Relaxed surfaces of SbLi2Pt (F-43m)

Miller indices refer to the conventional cell with roughly a = 6.2 Å. A slab's termination, or an adsorbate's site, needn't be the most stable one. Unless it was free, the lattice is the bulk crystal's, which may come from another functional.

A (111) slab (8 Li, 4 Pt and 4 Sb atoms), relaxed in r2SCAN with the first 6 atoms held:
16
Lattice="4.4614 0 0 -2.2307 3.8637 0 0 0 27.9403" pbc="T T F"
Pt 0 0 11.693
Sb 0 2.576 12.604
Li 2.231 1.288 13.515
Li 0 0 14.425
Pt 0 2.576 15.336
Sb 2.231 1.288 16.247
Li 0 2.576 7.274
Pt 2.231 1.288 8.383
Sb 0 0 8.803
Li 0 2.576 9.897
Li 2.231 1.288 10.913
Li 0 0 17.094
Li 0 2.576 18.067
Pt 2.231 1.288 19.024
Sb 0 0 19.793
Li 0 2.576 20.738

A (110) slab (14 Li, 7 Pt and 7 Sb atoms), relaxed in r2SCAN:
28
Lattice="4.4614 0 0 0 6.3094 0 0 0 27.6643" pbc="T T F"
Sb 0 0.111 6.921
Li 0 2.991 7.124
Li 2.231 4.916 7.22
Pt 2.231 1.415 7.5
Pt 0 4.776 9.158
Li 0 1.492 9.304
Sb 2.231 3.209 9.39
Li 2.231 6.242 9.534
Li 0 3.176 11.543
Sb 0 0 11.579
Pt 2.231 1.608 11.62
Li 2.231 4.737 11.705
Li 2.231 0.033 13.832
Li 0 1.582 13.832
Sb 2.231 3.152 13.832
Pt 0 4.76 13.832
Pt 2.231 1.608 16.044
Li 2.231 4.737 15.959
Sb 0 0 16.086
Li 0 3.176 16.121
Li 2.231 6.242 18.131
Sb 2.231 3.209 18.275
Li 0 1.492 18.36
Pt 0 4.776 18.507
Pt 2.231 1.415 20.164
Li 2.231 4.916 20.445
Li 0 2.991 20.54
Sb 0 0.111 20.743

A (331) slab (16 Li, 8 Pt and 8 Sb atoms), relaxed in r2SCAN with the first 12 atoms held:
32
Lattice="4.4614 0 0 2.2307 9.7235 0 0 0 25.498" pbc="T T F"
Sb 4.461 7.165 10.759
Li 2.231 5.629 11.121
Li 4.461 4.094 11.482
Pt 2.231 2.559 11.844
Sb 4.461 1.024 12.206
Li 4.461 9.212 12.568
Li 2.231 7.676 12.93
Pt 4.461 6.141 13.292
Sb 2.231 4.606 13.654
Li 4.461 3.071 14.016
Li 2.231 1.535 14.377
Pt 0 0 14.739
Li 4.459 2.949 7.239
Sb 4.459 0.002 7.685
Pt 2.228 1.357 7.847
Li 4.46 8.32 8.272
Li 2.228 6.504 8.626
Sb 2.229 3.606 9.153
Pt 4.459 5.03 9.213
Li 4.459 1.959 9.655
Li 2.228 0.469 10.181
Pt 2.23 8.679 10.27
Sb 4.462 8.236 15.095
Li 2.232 6.59 15.459
Li 4.464 4.986 15.728
Pt 2.235 3.581 16.345
Sb 4.464 2.066 16.519
Li 2.233 0.634 16.999
Li 2.232 8.503 17.236
Pt 4.463 6.925 17.335
Sb 2.232 5.739 18.061
Li 4.463 4.153 18.31

A (221) slab (20 Li, 10 Pt and 10 Sb atoms), relaxed in r2SCAN with the first 16 atoms held:
40
Lattice="4.4614 0 0 0 13.3843 0 0 0 25.3215" pbc="T T F"
Li 2.231 5.949 10.82
Pt 0 12.641 10.82
Li 0 4.461 11.346
Sb 2.231 11.154 11.346
Pt 2.231 2.974 11.872
Li 0 9.666 11.872
Sb 0 1.487 12.398
Li 2.231 8.179 12.398
Li 2.231 0 12.924
Pt 0 6.692 12.924
Sb 2.231 5.205 13.449
Li 0 11.897 13.449
Li 0 3.718 13.975
Pt 2.231 10.41 13.975
Li 2.231 2.231 14.501
Sb 0 8.923 14.501
Li 0 2.802 7.29
Pt 2.231 1.306 8.068
Sb 0 13.311 8.1
Li 2.231 6.649 8.289
Li 2.231 11.929 8.68
Pt 0 5.092 8.988
Sb 2.231 3.707 9.108
Li 0 10.308 9.317
Li 0 2.15 9.764
Pt 2.231 8.899 10.026
Sb 0 7.489 10.069
Li 2.231 0.691 10.461
Pt 0 0.738 15.037
Li 2.231 7.358 15.033
Li 0 5.814 15.442
Sb 2.231 12.659 15.514
Li 0 11.255 16.078
Pt 2.231 4.505 16.195
Sb 0 2.988 16.514
Li 2.231 9.461 16.592
Pt 0 7.891 16.872
Li 2.231 1.517 17.127
Sb 2.231 6.806 17.716
Li 0 5.239 18.074
